Relaxed structures from a DFT study of GeH4 adsorbed on Ru(0001), with a full layer of H in fcc hollows

They can include metastable forms and reference structures, such as a clean host or a free molecule. Learned potentials proposed many of the starting structures, and made any amorphous part.

A slab (GeH20Ru64), relaxed in r2SCAN+rVV10 with the first 32 atoms held:
85
Lattice="10.788 0 0 -5.394 9.3427 0 0 0 24" pbc="T T F"
Ru 0 1.557 5
Ru 2.697 1.557 5
Ru 5.394 1.557 5
Ru 8.091 1.557 5
Ru -1.349 3.893 5
Ru 1.349 3.893 5
Ru 4.045 3.893 5
Ru 6.743 3.893 5
Ru -2.697 6.229 5
Ru 0 6.229 5
Ru 2.697 6.229 5
Ru 5.394 6.229 5
Ru -4.045 8.564 5
Ru -1.349 8.564 5
Ru 1.349 8.564 5
Ru 4.045 8.564 5
Ru 1.349 0.779 7.126
Ru 4.045 0.779 7.126
Ru 6.743 0.779 7.126
Ru 9.44 0.779 7.126
Ru 0 3.114 7.126
Ru 2.697 3.114 7.126
Ru 5.394 3.114 7.126
Ru 8.091 3.114 7.126
Ru -1.349 5.45 7.126
Ru 1.349 5.45 7.126
Ru 4.045 5.45 7.126
Ru 6.743 5.45 7.126
Ru -2.697 7.786 7.126
Ru 0 7.786 7.126
Ru 2.697 7.786 7.126
Ru 5.394 7.786 7.126
Ru 0.005 1.554 9.232
Ru 2.702 1.554 9.233
Ru 5.399 1.554 9.232
Ru 8.096 1.555 9.232
Ru -1.344 3.89 9.232
Ru 1.354 3.89 9.232
Ru 4.051 3.89 9.232
Ru 6.748 3.89 9.232
Ru -2.692 6.226 9.232
Ru 0.005 6.226 9.232
Ru 2.702 6.226 9.233
Ru 5.399 6.226 9.232
Ru -4.04 8.562 9.232
Ru -1.343 8.562 9.232
Ru 1.354 8.562 9.233
Ru 4.051 8.562 9.233
Ru 1.355 0.774 11.337
Ru 4.054 0.774 11.337
Ru 6.75 0.774 11.337
Ru 9.447 0.774 11.338
Ru 0.007 3.11 11.337
Ru 2.705 3.111 11.337
Ru 5.402 3.11 11.337
Ru 8.099 3.11 11.337
Ru -1.341 5.446 11.337
Ru 1.356 5.445 11.337
Ru 4.053 5.446 11.337
Ru 6.75 5.446 11.337
Ru -2.689 7.781 11.337
Ru 0.008 7.782 11.337
Ru 2.705 7.781 11.337
Ru 5.402 7.782 11.337
H -1.337 2.33 12.374
H 1.353 2.333 12.366
H 4.061 2.333 12.366
H 6.751 2.33 12.374
H -2.687 4.666 12.373
H 0.011 4.665 12.374
H 2.707 4.67 12.373
H 5.403 4.664 12.374
H -4.035 7.003 12.374
H -1.339 7.003 12.374
H 1.358 7.001 12.373
H 4.056 7.001 12.373
H -5.388 9.334 12.373
H -2.687 9.331 12.366
H 0.014 9.334 12.373
H 2.707 9.338 12.373
H 1.465 0.844 14.855
H 3.947 0.841 14.85
H 2.708 2.992 14.854
Ge 2.708 1.559 15.367
H 2.711 1.558 16.889

A slab (GeH20Ru64), relaxed in r2SCAN+rVV10 with the first 32 atoms held:
85
Lattice="10.788 0 0 -5.394 9.3427 0 0 0 24" pbc="T T F"
Ru 0 1.557 5
Ru 2.697 1.557 5
Ru 5.394 1.557 5
Ru 8.091 1.557 5
Ru -1.349 3.893 5
Ru 1.349 3.893 5
Ru 4.045 3.893 5
Ru 6.743 3.893 5
Ru -2.697 6.229 5
Ru 0 6.229 5
Ru 2.697 6.229 5
Ru 5.394 6.229 5
Ru -4.045 8.564 5
Ru -1.349 8.564 5
Ru 1.349 8.564 5
Ru 4.045 8.564 5
Ru 1.349 0.779 7.126
Ru 4.045 0.779 7.126
Ru 6.743 0.779 7.126
Ru 9.44 0.779 7.126
Ru 0 3.114 7.126
Ru 2.697 3.114 7.126
Ru 5.394 3.114 7.126
Ru 8.091 3.114 7.126
Ru -1.349 5.45 7.126
Ru 1.349 5.45 7.126
Ru 4.045 5.45 7.126
Ru 6.743 5.45 7.126
Ru -2.697 7.786 7.126
Ru 0 7.786 7.126
Ru 2.697 7.786 7.126
Ru 5.394 7.786 7.126
Ru 0.005 1.554 9.233
Ru 2.702 1.554 9.232
Ru 5.399 1.555 9.232
Ru 8.096 1.554 9.232
Ru -1.343 3.89 9.232
Ru 1.353 3.89 9.232
Ru 4.051 3.89 9.232
Ru 6.747 3.89 9.232
Ru -2.692 6.226 9.232
Ru 0.005 6.226 9.232
Ru 2.702 6.226 9.232
Ru 5.399 6.225 9.232
Ru -4.04 8.562 9.232
Ru -1.343 8.562 9.233
Ru 1.354 8.562 9.233
Ru 4.051 8.562 9.232
Ru 1.357 0.774 11.337
Ru 4.053 0.774 11.337
Ru 6.75 0.774 11.337
Ru 9.447 0.774 11.337
Ru 0.008 3.111 11.337
Ru 2.705 3.11 11.337
Ru 5.402 3.11 11.337
Ru 8.098 3.11 11.337
Ru -1.341 5.445 11.337
Ru 1.356 5.446 11.337
Ru 4.053 5.446 11.337
Ru 6.75 5.446 11.337
Ru -2.689 7.782 11.337
Ru 0.008 7.781 11.337
Ru 2.705 7.782 11.337
Ru 5.402 7.781 11.337
H -1.344 2.333 12.366
H 1.364 2.333 12.366
H 4.054 2.33 12.374
H 6.754 2.33 12.374
H -2.686 4.665 12.374
H 0.01 4.67 12.373
H 2.706 4.665 12.374
H 5.404 4.666 12.373
H -4.036 7.003 12.374
H -1.339 7.001 12.373
H 1.359 7.001 12.373
H 4.056 7.003 12.374
H -5.384 9.331 12.366
H -2.682 9.335 12.373
H 0.01 9.337 12.373
H 2.703 9.335 12.373
H 1.261 0.832 14.85
H 9.568 0.829 14.856
H 0.018 2.98 14.855
Ge 0.021 1.547 15.368
H 0.025 1.546 16.89

A slab (GeH20Ru64), relaxed in rev-vdW-DF2 with the first 32 atoms held:
85
Lattice="10.8452 0 0 -5.4226 9.3922 0 0 0 24.1272" pbc="T T F"
Ru 0 1.565 5.027
Ru 2.711 1.565 5.027
Ru 5.423 1.565 5.027
Ru 8.134 1.565 5.027
Ru -1.356 3.914 5.027
Ru 1.356 3.914 5.027
Ru 4.066 3.914 5.027
Ru 6.779 3.914 5.027
Ru -2.711 6.262 5.027
Ru 0 6.262 5.027
Ru 2.711 6.262 5.027
Ru 5.423 6.262 5.027
Ru -4.066 8.609 5.027
Ru -1.356 8.609 5.027
Ru 1.356 8.609 5.027
Ru 4.066 8.609 5.027
Ru 1.356 0.783 7.164
Ru 4.066 0.783 7.164
Ru 6.779 0.783 7.164
Ru 9.49 0.783 7.164
Ru 0 3.131 7.164
Ru 2.711 3.131 7.164
Ru 5.423 3.131 7.164
Ru 8.134 3.131 7.164
Ru -1.356 5.479 7.164
Ru 1.356 5.479 7.164
Ru 4.066 5.479 7.164
Ru 6.779 5.479 7.164
Ru -2.711 7.827 7.164
Ru 0 7.827 7.164
Ru 2.711 7.827 7.164
Ru 5.423 7.827 7.164
Ru 0.005 1.563 9.281
Ru 2.716 1.563 9.281
Ru 5.428 1.563 9.281
Ru 8.139 1.562 9.28
Ru -1.351 3.911 9.28
Ru 1.361 3.911 9.28
Ru 4.072 3.911 9.28
Ru 6.783 3.911 9.28
Ru -2.706 6.259 9.281
Ru 0.005 6.259 9.281
Ru 2.717 6.259 9.281
Ru 5.428 6.258 9.28
Ru -4.062 8.607 9.28
Ru -1.35 8.607 9.281
Ru 1.361 8.607 9.281
Ru 4.072 8.607 9.28
Ru 1.363 0.778 11.395
Ru 4.074 0.779 11.396
Ru 6.785 0.779 11.396
Ru 9.496 0.779 11.395
Ru 0.007 3.128 11.395
Ru 2.719 3.127 11.395
Ru 5.429 3.127 11.396
Ru 8.141 3.127 11.395
Ru -1.348 5.475 11.396
Ru 1.362 5.475 11.396
Ru 4.074 5.475 11.396
Ru 6.785 5.475 11.396
Ru -2.705 7.823 11.396
Ru 0.007 7.823 11.396
Ru 2.718 7.823 11.396
Ru 5.43 7.823 11.395
H -1.35 2.345 12.435
H 1.368 2.345 12.435
H 4.075 2.343 12.441
H 6.789 2.343 12.441
H -2.701 4.69 12.441
H 0.009 4.693 12.441
H 2.72 4.69 12.441
H 5.432 4.691 12.441
H -4.058 7.04 12.441
H -1.347 7.039 12.44
H 1.366 7.039 12.44
H 4.077 7.04 12.441
H -5.413 9.383 12.435
H -2.7 9.386 12.441
H 0.009 9.388 12.44
H 2.719 9.386 12.441
H 1.249 0.846 15.012
H 9.59 0.846 15.008
H -0.004 3.014 15.007
Ge -0.004 1.569 15.529
H -0.007 1.571 17.064

A slab (GeH20Ru64), relaxed in vdW-DF2 with the first 32 atoms held:
85
Lattice="11.1785 0 0 -5.5893 9.6809 0 0 0 24.8688" pbc="T T F"
Ru 0 1.613 5.181
Ru 2.795 1.613 5.181
Ru 5.589 1.613 5.181
Ru 8.384 1.613 5.181
Ru -1.398 4.034 5.181
Ru 1.398 4.034 5.181
Ru 4.191 4.034 5.181
Ru 6.987 4.034 5.181
Ru -2.795 6.455 5.181
Ru 0 6.455 5.181
Ru 2.795 6.455 5.181
Ru 5.589 6.455 5.181
Ru -4.191 8.874 5.181
Ru -1.398 8.874 5.181
Ru 1.398 8.874 5.181
Ru 4.191 8.874 5.181
Ru 1.398 0.807 7.384
Ru 4.191 0.807 7.384
Ru 6.987 0.807 7.384
Ru 9.782 0.807 7.384
Ru 0 3.227 7.384
Ru 2.795 3.227 7.384
Ru 5.589 3.227 7.384
Ru 8.384 3.227 7.384
Ru -1.398 5.647 7.384
Ru 1.398 5.647 7.384
Ru 4.191 5.647 7.384
Ru 6.987 5.647 7.384
Ru -2.795 8.068 7.384
Ru 0 8.068 7.384
Ru 2.795 8.068 7.384
Ru 5.589 8.068 7.384
Ru 0.006 1.611 9.566
Ru 2.801 1.611 9.566
Ru 5.595 1.611 9.566
Ru 8.389 1.611 9.566
Ru -1.392 4.031 9.565
Ru 1.403 4.031 9.566
Ru 4.198 4.031 9.566
Ru 6.992 4.031 9.566
Ru -2.789 6.451 9.566
Ru 0.006 6.451 9.566
Ru 2.8 6.451 9.566
Ru 5.595 6.451 9.565
Ru -4.186 8.871 9.565
Ru -1.392 8.871 9.566
Ru 1.403 8.871 9.566
Ru 4.197 8.871 9.566
Ru 1.405 0.802 11.744
Ru 4.198 0.803 11.747
Ru 6.994 0.803 11.747
Ru 9.787 0.803 11.745
Ru 0.006 3.225 11.745
Ru 2.802 3.224 11.746
Ru 5.596 3.224 11.747
Ru 8.39 3.223 11.746
Ru -1.39 5.643 11.747
Ru 1.404 5.643 11.747
Ru 4.199 5.644 11.746
Ru 6.993 5.644 11.747
Ru -2.788 8.064 11.747
Ru 0.007 8.064 11.746
Ru 2.801 8.064 11.747
Ru 5.596 8.063 11.746
H -1.393 2.418 12.764
H 1.406 2.418 12.762
H 4.197 2.417 12.77
H 6.994 2.417 12.769
H -2.788 4.836 12.769
H 0.007 4.839 12.769
H 2.8 4.836 12.769
H 5.596 4.837 12.769
H -4.186 7.258 12.769
H -1.392 7.257 12.768
H 1.404 7.257 12.768
H 4.199 7.258 12.769
H -5.583 9.675 12.762
H -2.786 9.676 12.769
H 0.006 9.678 12.768
H 2.8 9.676 12.769
H 1.372 0.822 15.47
H 10.041 0.821 15.486
H 0.116 2.995 15.486
Ge 0.12 1.544 16.002
H 0.13 1.538 17.54
